Relaxed structures from a DFT study of the etch step (*O)3Hf(OH) + HF(g) + H2O(g) → (*O)3HfF + H2O(g) + H2O(g) (HF replacing OH, with H2O as the proton's relay; Hf in place of the reacting Si atom) on α-cristobalite SiO2(101) with 4.9 single silanols per nm²

They can include metastable forms, forms that only their symmetry keeps from distorting, and reference structures, such as a clean host or a free molecule. Many lattices were held, and may come from another functional. Learned potentials proposed many of the starting structures, and made any amorphous part.

A slab (1 F, 19 H, 1 Hf, 65 O and 31 Si atoms), relaxed in r2SCAN+rVV10 with the first 40 atoms held:
117
Lattice="12.8567 0 0 -2.0524 12.6918 0 0 0 25" pbc="T T F"
H 7.08 2.814 6
H 3.353 5.987 6
H -0.375 9.16 6
H 8.755 12.333 6
H 1.73 0.184 6.474
H 10.859 3.357 6.474
H 7.132 6.53 6.474
H 3.405 9.703 6.474
O 5.86 1.102 7.332
O 2.133 4.275 7.332
O 11.262 7.448 7.332
O 7.535 10.621 7.332
Si 6.589 2.542 7.355
Si 2.862 5.715 7.355
Si -0.866 8.888 7.355
Si 8.264 12.061 7.355
Si 2.254 0.295 7.843
O 9.267 0.518 7.774
Si 11.383 3.467 7.843
O 5.539 3.691 7.774
Si 7.656 6.64 7.843
O 1.812 6.864 7.774
Si 3.929 9.813 7.843
O 10.941 10.037 7.774
O 0 2.816 7.898
O 9.129 5.989 7.898
O 5.402 9.162 7.898
O 1.675 12.335 7.898
Si 5.232 0.017 8.345
O 2.383 1.84 8.29
Si 1.505 3.19 8.345
O 11.512 5.013 8.29
Si 10.634 6.363 8.345
O 7.785 8.186 8.29
Si 6.907 9.536 8.345
O 4.058 11.358 8.29
O 7.806 2.577 8.414
O 4.078 5.75 8.414
O 0.351 8.923 8.414
O 9.481 12.096 8.414
Si 9.103 1.716 8.858
O 10.41 2.671 8.864
Si 5.38 4.892 8.853
O 6.682 5.846 8.866
Si 1.65 8.065 8.851
O 2.954 9.019 8.868
Si 10.779 11.241 8.853
O -0.773 12.193 8.866
O 5.242 0.634 9.832
O 1.57 3.867 9.812
O 10.671 7.008 9.821
O 6.89 10.155 9.838
O 1.442 7.487 10.347
O 8.893 1.151 10.354
O 5.196 4.309 10.354
O 10.571 10.691 10.36
Si 4.437 0.407 11.202
O 0.213 2.142 11.193
O 9.165 5.37 11.212
O 5.55 8.382 11.246
O 1.624 11.664 11.187
Si 0.91 3.598 11.252
Si 9.985 6.765 11.256
Si 6.216 9.873 11.283
O 3.366 1.622 11.39
O -0.15 4.765 11.59
O 8.998 7.994 11.59
O 5.149 10.986 11.713
O 10.976 0.749 11.921
Si 9.484 1.366 11.855
Si 5.686 4.447 11.892
Si 1.92 7.684 11.881
Si 11.048 10.865 11.896
O 7.173 3.864 12.117
O 3.389 7.062 12.108
O -0.367 10.179 12.125
O 9.623 2.957 12.171
Si 12.48 1.118 12.302
Si 8.719 4.281 12.336
O 2.035 9.252 12.268
Si 1.168 10.612 12.347
O -1.593 12.424 12.306
O 2.048 3.632 12.417
O 5.73 5.989 12.363
O 11.14 6.744 12.391
Si 4.94 7.399 12.382
O 7.395 9.924 12.405
O 5.432 0.531 12.457
Si 3.329 2.666 12.628
Si -0.392 5.886 12.739
O 4.652 3.57 12.797
O 0.871 6.894 12.831
Si 8.73 9.092 12.751
O 8.587 0.607 12.929
O 9.974 10.128 12.851
Hf 4.887 12.259 13.196
H 3.032 0.799 13.789
O -0.271 1.848 13.766
O 8.93 4.952 13.81
O 5.087 8.109 13.849
O 1.397 11.329 13.801
O 3.072 1.752 13.997
H 2.31 11.142 14.145
H 0.562 1.72 14.234
H -0.449 4.212 14.215
H 9.834 4.912 14.153
O -0.718 5.137 14.151
H 5.99 8.174 14.191
O 8.418 8.344 14.165
H 8.771 7.455 14.288
H 4.206 9.968 14.379
O 4.052 10.922 14.449
F 6.784 0.812 14.965
H 4.082 1.399 15.312
H 5.815 0.879 15.473
O 4.676 0.959 15.978
H 4.335 0.062 16.1

A slab (1 F, 19 H, 1 Hf, 65 O and 31 Si atoms), relaxed in r2SCAN+rVV10 with the first 40 atoms held:
117
Lattice="12.8567 0 0 -2.0524 12.6918 0 0 0 25" pbc="T T F"
H 7.08 2.814 6
H 3.353 5.987 6
H -0.375 9.16 6
H 8.755 12.333 6
H 1.73 0.184 6.474
H 10.859 3.357 6.474
H 7.132 6.53 6.474
H 3.405 9.703 6.474
O 5.86 1.102 7.332
O 2.133 4.275 7.332
O 11.262 7.448 7.332
O 7.535 10.621 7.332
Si 6.589 2.542 7.355
Si 2.862 5.715 7.355
Si -0.866 8.888 7.355
Si 8.264 12.061 7.355
Si 2.254 0.295 7.843
O 9.267 0.518 7.774
Si 11.383 3.467 7.843
O 5.539 3.691 7.774
Si 7.656 6.64 7.843
O 1.812 6.864 7.774
Si 3.929 9.813 7.843
O 10.941 10.037 7.774
O 0 2.816 7.898
O 9.129 5.989 7.898
O 5.402 9.162 7.898
O 1.675 12.335 7.898
Si 5.232 0.017 8.345
O 2.383 1.84 8.29
Si 1.505 3.19 8.345
O 11.512 5.013 8.29
Si 10.634 6.363 8.345
O 7.785 8.186 8.29
Si 6.907 9.536 8.345
O 4.058 11.358 8.29
O 7.806 2.577 8.414
O 4.078 5.75 8.414
O 0.351 8.923 8.414
O 9.481 12.096 8.414
Si 5.38 4.891 8.847
Si 1.652 8.065 8.848
Si 9.108 1.718 8.856
O 10.408 2.678 8.862
O 6.679 5.85 8.866
O 2.953 9.022 8.868
Si 10.777 11.238 8.852
O -0.774 12.19 8.866
O 5.225 0.62 9.845
O 1.545 3.871 9.806
O 10.683 7.015 9.817
O 6.87 10.178 9.832
O 5.199 4.285 10.334
O 1.466 7.471 10.341
O 10.553 10.663 10.345
O 8.945 1.148 10.357
Si 4.431 0.438 11.236
O 0.188 2.157 11.218
Si 0.886 3.615 11.249
O 9.152 5.396 11.197
Si 9.986 6.781 11.246
O 5.535 8.41 11.219
O 1.594 11.705 11.233
Si 6.205 9.903 11.282
O 3.394 1.675 11.427
O -0.177 4.787 11.574
O 8.995 8.009 11.563
O 5.143 10.989 11.776
Si 9.497 1.407 11.864
Si 5.696 4.435 11.866
Si 1.933 7.681 11.874
Si 11.047 10.848 11.875
O 10.97 0.774 12.057
O 7.183 3.852 12.095
O 3.407 7.074 12.141
O -0.369 10.148 12.081
O 9.648 2.998 12.15
O 2.048 9.253 12.24
Si 12.509 1.117 12.347
Si 8.718 4.303 12.32
O 5.777 5.995 12.28
Si 4.973 7.384 12.331
Si 1.157 10.6 12.336
O -1.597 12.406 12.252
O 2.038 3.702 12.389
O 11.131 6.764 12.394
O 7.398 9.936 12.392
O 5.433 0.527 12.495
Si 3.306 2.73 12.663
Si -0.399 5.902 12.732
Si 8.727 9.096 12.732
O 4.651 3.619 12.792
O 0.874 6.903 12.822
O 9.981 10.113 12.85
O 8.506 0.708 12.906
Hf 4.898 12.304 13.264
O -0.123 1.798 13.812
O 8.918 4.973 13.795
O 5.224 8.052 13.821
O 1.377 11.246 13.823
O 2.934 1.954 14.05
H 0.792 1.758 14.135
H 9.819 4.918 14.147
O -0.729 5.169 14.149
H 6.154 8.049 14.108
O 8.372 8.326 14.13
H 4.657 9.563 14.141
H 3.432 1.151 14.245
H -0.359 4.288 14.286
H 8.781 7.465 14.278
H 2.043 10.79 14.349
O 4.402 10.489 14.403
F 6.737 0.246 15.136
H 4.425 10.558 15.404
H 4.609 11.98 16.611
O 4.551 11.06 16.938
H 3.802 11.03 17.54

A slab (1 F, 19 H, 1 Hf, 65 O and 31 Si atoms), relaxed in r2SCAN+rVV10 with the first 40 atoms held:
117
Lattice="12.8567 0 0 -2.0524 12.6918 0 0 0 25" pbc="T T F"
H 7.08 2.814 6
H 3.353 5.987 6
H -0.375 9.16 6
H 8.755 12.333 6
H 1.73 0.184 6.474
H 10.859 3.357 6.474
H 7.132 6.53 6.474
H 3.405 9.703 6.474
O 5.86 1.102 7.332
O 2.133 4.275 7.332
O 11.262 7.448 7.332
O 7.535 10.621 7.332
Si 6.589 2.542 7.355
Si 2.862 5.715 7.355
Si -0.866 8.888 7.355
Si 8.264 12.061 7.355
Si 2.254 0.295 7.843
O 9.267 0.518 7.774
Si 11.383 3.467 7.843
O 5.539 3.691 7.774
Si 7.656 6.64 7.843
O 1.812 6.864 7.774
Si 3.929 9.813 7.843
O 10.941 10.037 7.774
O 0 2.816 7.898
O 9.129 5.989 7.898
O 5.402 9.162 7.898
O 1.675 12.335 7.898
Si 5.232 0.017 8.345
O 2.383 1.84 8.29
Si 1.505 3.19 8.345
O 11.512 5.013 8.29
Si 10.634 6.363 8.345
O 7.785 8.186 8.29
Si 6.907 9.536 8.345
O 4.058 11.358 8.29
O 7.806 2.577 8.414
O 4.078 5.75 8.414
O 0.351 8.923 8.414
O 9.481 12.096 8.414
Si 5.38 4.891 8.846
Si 1.653 8.065 8.85
Si 10.776 11.238 8.85
Si 9.107 1.717 8.859
O 10.408 2.677 8.862
O 6.679 5.85 8.866
O 2.952 9.024 8.868
O -0.774 12.188 8.867
O 5.224 0.625 9.841
O 1.546 3.868 9.808
O 10.689 7.017 9.816
O 6.865 10.185 9.829
O 5.202 4.277 10.329
O 1.479 7.477 10.348
O 10.541 10.659 10.341
O 8.946 1.154 10.364
Si 4.437 0.451 11.237
O 0.189 2.156 11.222
O 9.151 5.402 11.192
Si 9.987 6.785 11.242
O 5.514 8.435 11.222
O 1.596 11.717 11.238
Si 0.889 3.614 11.252
Si 6.193 9.924 11.28
O 3.398 1.688 11.425
O -0.175 4.788 11.575
O 8.996 8.016 11.551
O 5.14 11.019 11.771
Si 9.498 1.418 11.871
Si 5.699 4.444 11.859
Si 1.933 7.693 11.886
Si 11.035 10.841 11.869
O 10.969 0.781 12.068
O 9.652 3.01 12.15
O 7.184 3.861 12.098
O -0.383 10.131 12.069
O 3.407 7.098 12.177
O -1.604 12.398 12.246
Si 12.512 1.113 12.349
Si 8.719 4.312 12.318
O 5.779 6.008 12.251
Si 4.979 7.399 12.339
O 2.026 9.265 12.258
Si 1.137 10.614 12.324
O 2.035 3.7 12.397
O 11.129 6.765 12.393
O 7.395 9.944 12.382
O 5.434 0.532 12.491
Si 3.314 2.739 12.664
Si -0.4 5.904 12.73
Si 8.717 9.096 12.722
O 4.652 3.639 12.791
O 0.87 6.908 12.825
O 8.511 0.731 12.927
O 9.976 10.109 12.854
Hf 4.907 12.322 13.281
O -0.106 1.784 13.818
O 8.924 4.989 13.791
O 5.291 8.034 13.831
O 1.348 11.328 13.783
H 0.814 1.752 14.127
O 2.962 1.963 14.056
H 9.824 4.926 14.144
O -0.729 5.171 14.149
H 6.23 7.977 14.087
O 8.357 8.308 14.111
H 8.768 7.445 14.246
H 4.943 9.588 14.217
H 3.508 1.193 14.26
H -0.361 4.289 14.282
O 4.802 10.534 14.484
H 1.153 10.787 14.553
F 6.586 0.327 15.109
H 4.689 10.611 15.474
H 4.505 12.113 16.59
O 4.585 11.223 16.99
H 3.802 11.096 17.532

A slab (1 F, 19 H, 1 Hf, 65 O and 31 Si atoms), relaxed in r2SCAN+rVV10 with the first 40 atoms held:
117
Lattice="12.8567 0 0 -2.0524 12.6918 0 0 0 25" pbc="T T F"
H 7.08 2.814 6
H 3.353 5.987 6
H -0.375 9.16 6
H 8.755 12.333 6
H 1.73 0.184 6.474
H 10.859 3.357 6.474
H 7.132 6.53 6.474
H 3.405 9.703 6.474
O 5.86 1.102 7.332
O 2.133 4.275 7.332
O 11.262 7.448 7.332
O 7.535 10.621 7.332
Si 6.589 2.542 7.355
Si 2.862 5.715 7.355
Si -0.866 8.888 7.355
Si 8.264 12.061 7.355
Si 2.254 0.295 7.843
O 9.267 0.518 7.774
Si 11.383 3.467 7.843
O 5.539 3.691 7.774
Si 7.656 6.64 7.843
O 1.812 6.864 7.774
Si 3.929 9.813 7.843
O 10.941 10.037 7.774
O 0 2.816 7.898
O 9.129 5.989 7.898
O 5.402 9.162 7.898
O 1.675 12.335 7.898
Si 5.232 0.017 8.345
O 2.383 1.84 8.29
Si 1.505 3.19 8.345
O 11.512 5.013 8.29
Si 10.634 6.363 8.345
O 7.785 8.186 8.29
Si 6.907 9.536 8.345
O 4.058 11.358 8.29
O 7.806 2.577 8.414
O 4.078 5.75 8.414
O 0.351 8.923 8.414
O 9.481 12.096 8.414
Si 1.648 8.063 8.846
Si 9.108 1.72 8.852
O 10.409 2.677 8.864
Si 5.379 4.893 8.855
O 6.681 5.848 8.864
O 2.953 9.018 8.869
Si 10.781 11.238 8.854
O -0.774 12.194 8.864
O 5.237 0.63 9.841
O 1.544 3.873 9.806
O 10.669 7.02 9.816
O 6.885 10.149 9.844
O 1.423 7.448 10.32
O 8.943 1.152 10.358
O 5.204 4.317 10.357
O 10.581 10.668 10.352
Si 4.425 0.456 11.226
O 0.154 2.188 11.215
Si 0.876 3.635 11.248
O 9.101 5.456 11.215
Si 9.972 6.819 11.25
O 1.614 11.718 11.23
O 5.589 8.342 11.262
Si 6.242 9.827 11.289
O 3.381 1.683 11.407
O -0.18 4.813 11.569
O 9.01 8.071 11.568
O 5.126 10.909 11.725
Si 1.913 7.673 11.844
Si 9.504 1.462 11.853
Si 5.677 4.446 11.902
Si 11.077 10.88 11.882
O 10.953 0.803 12.087
O 9.647 3.051 12.108
O 7.17 3.869 12.125
O 3.381 7.034 12.051
O -0.343 10.191 12.123
O 2.057 9.246 12.168
O -1.593 12.448 12.23
Si 8.702 4.343 12.329
Si 12.503 1.145 12.351
O 2.025 3.699 12.394
O 5.734 5.985 12.388
O 11.116 6.78 12.394
Si 4.918 7.373 12.38
O 7.402 9.96 12.419
Si 1.204 10.612 12.354
O 5.453 0.571 12.473
Si 3.286 2.716 12.661
Si -0.41 5.923 12.731
O 4.637 3.592 12.803
O 0.862 6.919 12.819
Si 8.756 9.139 12.761
O 8.482 0.79 12.903
O 9.991 10.177 12.856
Hf 4.944 12.278 13.075
O -0.126 1.819 13.817
O 8.934 4.969 13.815
O 4.973 8.103 13.841
O 1.563 11.245 13.798
O 2.911 1.904 14.027
H 0.79 1.779 14.137
H 9.847 4.935 14.137
O -0.755 5.184 14.142
H 3.322 1.039 14.16
O 8.448 8.382 14.165
H -0.354 4.321 14.3
H 8.836 7.513 14.311
H 5.841 8.21 14.251
H 1.934 10.568 14.444
H 3.334 8.911 14.761
F 4.852 11.693 14.914
O 2.636 9.359 15.264
H 3.084 9.648 16.085
H 4.611 10.988 16.612
O 4.264 10.341 17.244
H 4.026 10.84 18.03

A slab (1 F, 19 H, 1 Hf, 65 O and 31 Si atoms), relaxed in r2SCAN+rVV10 with the first 40 atoms held:
117
Lattice="12.8567 0 0 -2.0524 12.6918 0 0 0 25" pbc="T T F"
H 7.08 2.814 6
H 3.353 5.987 6
H -0.375 9.16 6
H 8.755 12.333 6
H 1.73 0.184 6.474
H 10.859 3.357 6.474
H 7.132 6.53 6.474
H 3.405 9.703 6.474
O 5.86 1.102 7.332
O 2.133 4.275 7.332
O 11.262 7.448 7.332
O 7.535 10.621 7.332
Si 6.589 2.542 7.355
Si 2.862 5.715 7.355
Si -0.866 8.888 7.355
Si 8.264 12.061 7.355
Si 2.254 0.295 7.843
O 9.267 0.518 7.774
Si 11.383 3.467 7.843
O 5.539 3.691 7.774
Si 7.656 6.64 7.843
O 1.812 6.864 7.774
Si 3.929 9.813 7.843
O 10.941 10.037 7.774
O 0 2.816 7.898
O 9.129 5.989 7.898
O 5.402 9.162 7.898
O 1.675 12.335 7.898
Si 5.232 0.017 8.345
O 2.383 1.84 8.29
Si 1.505 3.19 8.345
O 11.512 5.013 8.29
Si 10.634 6.363 8.345
O 7.785 8.186 8.29
Si 6.907 9.536 8.345
O 4.058 11.358 8.29
O 7.806 2.577 8.414
O 4.078 5.75 8.414
O 0.351 8.923 8.414
O 9.481 12.096 8.414
Si 5.383 4.894 8.847
Si 1.651 8.065 8.85
Si 9.099 1.714 8.857
O 10.409 2.667 8.865
O 6.682 5.851 8.865
O 2.954 9.02 8.867
Si 10.779 11.239 8.854
O -0.775 12.195 8.866
O 5.215 0.64 9.836
O 1.556 3.843 9.823
O 10.68 7.019 9.818
O 6.916 10.168 9.829
O 8.859 1.143 10.347
O 5.22 4.301 10.342
O 1.458 7.475 10.342
O 10.581 10.679 10.359
Si 4.445 0.426 11.234
O 9.211 5.362 11.208
O 5.546 8.413 11.218
O 1.623 11.689 11.22
O 0.201 2.168 11.287
Si 0.919 3.613 11.281
Si 10.004 6.771 11.255
Si 6.23 9.892 11.265
O 3.381 1.641 11.466
O -0.13 4.796 11.601
O 8.993 7.98 11.59
O 5.169 11.016 11.67
Si 9.477 1.349 11.835
O 10.954 0.683 11.853
Si 5.735 4.473 11.867
Si 1.952 7.69 11.869
Si 11.059 10.85 11.896
O 9.659 2.937 12.138
O 7.213 3.869 12.102
O 3.421 7.062 12.1
O -0.35 10.179 12.127
O 2.068 9.26 12.232
Si 12.435 1.091 12.312
Si 8.764 4.266 12.323
O 5.803 6.025 12.296
O -1.621 12.408 12.32
O 2.072 3.673 12.427
O 11.159 6.774 12.392
Si 4.974 7.408 12.353
O 7.402 9.931 12.396
Si 1.188 10.61 12.359
O 5.468 0.537 12.469
Si 3.368 2.735 12.659
Si -0.369 5.923 12.743
Si 8.729 9.085 12.745
O 4.687 3.648 12.785
O 0.902 6.919 12.834
O 9.987 10.101 12.851
O 8.583 0.638 12.952
Hf 4.909 12.234 13.192
O 12.503 1.821 13.775
O 8.989 4.913 13.804
O 5.146 8.093 13.829
O 1.415 11.277 13.83
H 3.083 1.002 14.079
O 3.247 1.957 14.116
H 9.902 4.892 14.128
O -0.709 5.193 14.162
H 6.055 8.138 14.162
O 8.39 8.345 14.158
H 2.283 11.055 14.228
H -0.277 4.347 14.324
H 8.782 7.478 14.314
H 4.399 9.857 14.309
O 4.238 10.806 14.438
H 12.217 1.31 14.536
H 4.322 2.271 15.143
O 6.733 0.526 15.211
H 6.202 1.335 15.414
F 5.049 2.416 15.775
H 4.364 12.515 15.794

A slab (1 F, 19 H, 1 Hf, 65 O and 31 Si atoms), relaxed in r2SCAN+rVV10 with the first 40 atoms held:
117
Lattice="12.8567 0 0 -2.0524 12.6918 0 0 0 25" pbc="T T F"
H 7.08 2.814 6
H 3.353 5.987 6
H -0.375 9.16 6
H 8.755 12.333 6
H 1.73 0.184 6.474
H 10.859 3.357 6.474
H 7.132 6.53 6.474
H 3.405 9.703 6.474
O 5.86 1.102 7.332
O 2.133 4.275 7.332
O 11.262 7.448 7.332
O 7.535 10.621 7.332
Si 6.589 2.542 7.355
Si 2.862 5.715 7.355
Si -0.866 8.888 7.355
Si 8.264 12.061 7.355
Si 2.254 0.295 7.843
O 9.267 0.518 7.774
Si 11.383 3.467 7.843
O 5.539 3.691 7.774
Si 7.656 6.64 7.843
O 1.812 6.864 7.774
Si 3.929 9.813 7.843
O 10.941 10.037 7.774
O 0 2.816 7.898
O 9.129 5.989 7.898
O 5.402 9.162 7.898
O 1.675 12.335 7.898
Si 5.232 0.017 8.345
O 2.383 1.84 8.29
Si 1.505 3.19 8.345
O 11.512 5.013 8.29
Si 10.634 6.363 8.345
O 7.785 8.186 8.29
Si 6.907 9.536 8.345
O 4.058 11.358 8.29
O 7.806 2.577 8.414
O 4.078 5.75 8.414
O 0.351 8.923 8.414
O 9.481 12.096 8.414
Si 5.38 4.892 8.85
Si 9.102 1.715 8.86
O 10.409 2.671 8.864
O 6.681 5.848 8.866
Si 1.651 8.066 8.851
O 2.954 9.019 8.868
Si 10.779 11.24 8.853
O -0.773 12.193 8.866
O 5.239 0.633 9.834
O 1.57 3.866 9.812
O 10.672 7.009 9.822
O 6.892 10.158 9.835
O 5.197 4.302 10.347
O 1.446 7.488 10.348
O 8.888 1.153 10.356
O 10.573 10.687 10.359
Si 4.438 0.405 11.207
O 0.207 2.142 11.19
Si 0.904 3.598 11.249
O 9.168 5.368 11.21
O 5.535 8.402 11.245
O 1.622 11.664 11.188
Si 9.985 6.765 11.255
Si 6.21 9.89 11.279
O 3.365 1.622 11.393
O -0.154 4.767 11.585
O 8.994 7.991 11.589
O 5.151 11.013 11.695
O 10.971 0.747 11.918
Si 9.478 1.362 11.858
Si 5.69 4.455 11.882
Si 1.921 7.687 11.884
Si 11.049 10.863 11.896
O 7.173 3.867 12.115
O 3.39 7.065 12.116
O -0.365 10.181 12.129
O 9.621 2.953 12.176
Si 12.474 1.116 12.297
Si 8.72 4.28 12.335
O 5.739 6 12.337
O 2.033 9.253 12.274
O -1.599 12.423 12.304
O 2.043 3.632 12.415
O 11.139 6.745 12.392
Si 4.942 7.406 12.378
O 7.391 9.93 12.401
Si 1.17 10.616 12.353
O 5.423 0.534 12.468
Si 3.331 2.677 12.618
Si -0.393 5.885 12.737
Si 8.723 9.093 12.746
O 4.65 3.586 12.789
O 0.87 6.892 12.83
O 9.971 10.123 12.848
O 8.586 0.604 12.935
Hf 4.881 12.255 13.209
O -0.273 1.85 13.761
O 8.93 4.955 13.808
O 1.395 11.34 13.802
H 3.142 0.83 13.876
O 5.107 8.096 13.851
O 3.105 1.797 14.016
O -0.716 5.129 14.146
H 0.546 1.688 14.242
H -0.454 4.201 14.198
H 9.834 4.914 14.152
H 6.017 8.173 14.175
O 8.403 8.344 14.158
H 2.277 11.135 14.193
H 8.756 7.454 14.279
H 4.284 9.923 14.354
O 4.125 10.875 14.437
F 6.77 0.816 14.968
H 4.187 1.923 15.213
H 5.894 1.307 15.419
O 4.907 1.867 15.91
H 4.559 1.35 16.645

A slab (1 F, 19 H, 1 Hf, 65 O and 31 Si atoms), relaxed in r2SCAN+rVV10 with the first 40 atoms held:
117
Lattice="12.8567 0 0 -2.0524 12.6918 0 0 0 25" pbc="T T F"
H 7.08 2.814 6
H 3.353 5.987 6
H -0.375 9.16 6
H 8.755 12.333 6
H 1.73 0.184 6.474
H 10.859 3.357 6.474
H 7.132 6.53 6.474
H 3.405 9.703 6.474
O 5.86 1.102 7.332
O 2.133 4.275 7.332
O 11.262 7.448 7.332
O 7.535 10.621 7.332
Si 6.589 2.542 7.355
Si 2.862 5.715 7.355
Si -0.866 8.888 7.355
Si 8.264 12.061 7.355
Si 2.254 0.295 7.843
O 9.267 0.518 7.774
Si 11.383 3.467 7.843
O 5.539 3.691 7.774
Si 7.656 6.64 7.843
O 1.812 6.864 7.774
Si 3.929 9.813 7.843
O 10.941 10.037 7.774
O 0 2.816 7.898
O 9.129 5.989 7.898
O 5.402 9.162 7.898
O 1.675 12.335 7.898
Si 5.232 0.017 8.345
O 2.383 1.84 8.29
Si 1.505 3.19 8.345
O 11.512 5.013 8.29
Si 10.634 6.363 8.345
O 7.785 8.186 8.29
Si 6.907 9.536 8.345
O 4.058 11.358 8.29
O 7.806 2.577 8.414
O 4.078 5.75 8.414
O 0.351 8.923 8.414
O 9.481 12.096 8.414
Si 5.381 4.893 8.848
Si 1.653 8.062 8.841
Si 9.105 1.715 8.864
O 10.41 2.674 8.864
O 6.681 5.849 8.866
O 2.949 9.024 8.866
Si 10.782 11.238 8.852
O -0.779 12.202 8.866
O 5.172 0.638 9.841
O 1.514 3.896 9.793
O 10.675 7.032 9.812
O 6.916 10.185 9.82
O 5.213 4.3 10.345
O 1.474 7.41 10.309
O 8.927 1.158 10.369
O 10.622 10.653 10.354
O 9.183 5.422 11.223
Si 9.976 6.83 11.245
O 5.494 8.512 11.232
Si 4.405 0.511 11.257
O 0.219 2.256 11.335
Si 0.882 3.727 11.255
Si 6.203 9.986 11.261
O 1.513 11.811 11.316
O 3.396 1.783 11.464
O -0.186 4.889 11.58
O 8.974 8.053 11.552
O 5.191 11.15 11.642
Si 1.965 7.708 11.82
Si 9.489 1.403 11.879
Si 5.734 4.516 11.864
Si 11.073 10.864 11.894
O 10.985 0.783 12.006
O 2.078 9.3 12.033
O 9.652 2.999 12.15
O 7.205 3.908 12.114
O 3.422 7.091 12.128
O 5.818 6.083 12.227
O -0.352 10.195 12.228
O -1.588 12.438 12.234
Si 12.507 1.133 12.337
O 2.073 3.877 12.345
Si 8.75 4.321 12.338
Si 4.979 7.458 12.343
O 11.123 6.859 12.393
O 7.381 9.992 12.393
Si 1.202 10.613 12.364
O 5.429 0.589 12.484
Si 3.325 2.894 12.641
Si -0.394 6.025 12.726
Si 8.707 9.144 12.722
O 4.687 3.724 12.823
O 0.891 7.002 12.81
O 9.967 10.16 12.842
O 8.577 0.692 12.973
Hf 4.881 12.316 13.245
O -0.071 1.769 13.838
O 8.971 4.974 13.816
O 5.185 8.087 13.839
O 1.624 11.031 13.891
O 2.944 2.198 14.094
H 6.105 8.144 14.144
O 8.375 8.383 14.127
H 2.594 10.754 14.081
H 1.984 2.059 14.185
H 9.876 4.93 14.157
O -0.725 5.33 14.164
H 4.45 9.795 14.173
H 8.789 7.526 14.283
O 4.161 10.718 14.266
H -0.093 4.692 14.508
H 12.367 1.307 14.572
H 3.734 1.16 14.946
H 1.816 12.262 14.852
F 6.531 0.58 15.024
H 5.189 0.463 15.333
O 4.146 0.367 15.42

A slab (1 F, 19 H, 1 Hf, 65 O and 31 Si atoms), relaxed in r2SCAN+rVV10 with the first 40 atoms held:
117
Lattice="12.8567 0 0 -2.0524 12.6918 0 0 0 25" pbc="T T F"
H 7.08 2.814 6
H 3.353 5.987 6
H -0.375 9.16 6
H 8.755 12.333 6
H 1.73 0.184 6.474
H 10.859 3.357 6.474
H 7.132 6.53 6.474
H 3.405 9.703 6.474
O 5.86 1.102 7.332
O 2.133 4.275 7.332
O 11.262 7.448 7.332
O 7.535 10.621 7.332
Si 6.589 2.542 7.355
Si 2.862 5.715 7.355
Si -0.866 8.888 7.355
Si 8.264 12.061 7.355
Si 2.254 0.295 7.843
O 9.267 0.518 7.774
Si 11.383 3.467 7.843
O 5.539 3.691 7.774
Si 7.656 6.64 7.843
O 1.812 6.864 7.774
Si 3.929 9.813 7.843
O 10.941 10.037 7.774
O 0 2.816 7.898
O 9.129 5.989 7.898
O 5.402 9.162 7.898
O 1.675 12.335 7.898
Si 5.232 0.017 8.345
O 2.383 1.84 8.29
Si 1.505 3.19 8.345
O 11.512 5.013 8.29
Si 10.634 6.363 8.345
O 7.785 8.186 8.29
Si 6.907 9.536 8.345
O 4.058 11.358 8.29
O 7.806 2.577 8.414
O 4.078 5.75 8.414
O 0.351 8.923 8.414
O 9.481 12.096 8.414
Si 5.38 4.892 8.847
Si 1.652 8.065 8.847
Si 9.108 1.718 8.856
O 10.409 2.678 8.863
O 6.68 5.85 8.867
O 2.953 9.022 8.869
Si 10.777 11.238 8.852
O -0.773 12.19 8.866
O 5.224 0.618 9.846
O 1.548 3.87 9.807
O 10.685 7.015 9.818
O 6.871 10.176 9.833
O 5.2 4.287 10.335
O 1.462 7.469 10.339
O 10.555 10.665 10.347
O 8.944 1.151 10.357
Si 4.428 0.43 11.237
O 0.197 2.151 11.218
Si 0.892 3.611 11.25
O 9.156 5.392 11.194
Si 9.989 6.778 11.246
O 5.538 8.403 11.218
O 1.592 11.697 11.23
Si 6.206 9.897 11.283
O 3.392 1.666 11.433
O -0.176 4.778 11.577
O 8.996 8.004 11.564
O 5.143 10.982 11.777
Si 9.498 1.407 11.864
Si 5.697 4.433 11.868
Si 1.931 7.676 11.872
Si 11.045 10.846 11.878
O 10.971 0.775 12.055
O 7.185 3.853 12.095
O 3.405 7.068 12.133
O -0.372 10.145 12.089
O 9.649 2.997 12.155
O 2.047 9.248 12.24
Si 12.511 1.115 12.347
Si 8.72 4.303 12.319
O 5.774 5.992 12.291
Si 4.97 7.381 12.331
Si 1.156 10.595 12.338
O -1.6 12.403 12.261
O 2.043 3.699 12.39
O 11.133 6.758 12.394
O 7.397 9.93 12.394
O 5.43 0.516 12.497
Si 3.309 2.724 12.666
Si -0.397 5.895 12.732
Si 8.727 9.09 12.733
O 4.657 3.61 12.793
O 0.875 6.896 12.821
O 8.508 0.705 12.903
O 9.978 10.11 12.851
Hf 4.9 12.3 13.262
O -0.126 1.803 13.812
O 8.922 4.98 13.793
O 5.21 8.056 13.82
O 1.376 11.24 13.825
H 0.79 1.767 14.134
O 2.938 1.953 14.057
H 9.821 4.92 14.147
H 6.138 8.057 14.111
O 8.374 8.317 14.13
H 4.631 9.566 14.138
H 3.422 1.139 14.241
O -0.724 5.16 14.15
H -0.377 4.267 14.268
H 8.765 7.444 14.262
H 2.085 10.82 14.325
O 4.376 10.492 14.402
F 6.751 0.245 15.133
H 4.412 10.562 15.405
H 4.622 11.98 16.609
O 4.563 11.058 16.93
H 3.814 11.026 17.533
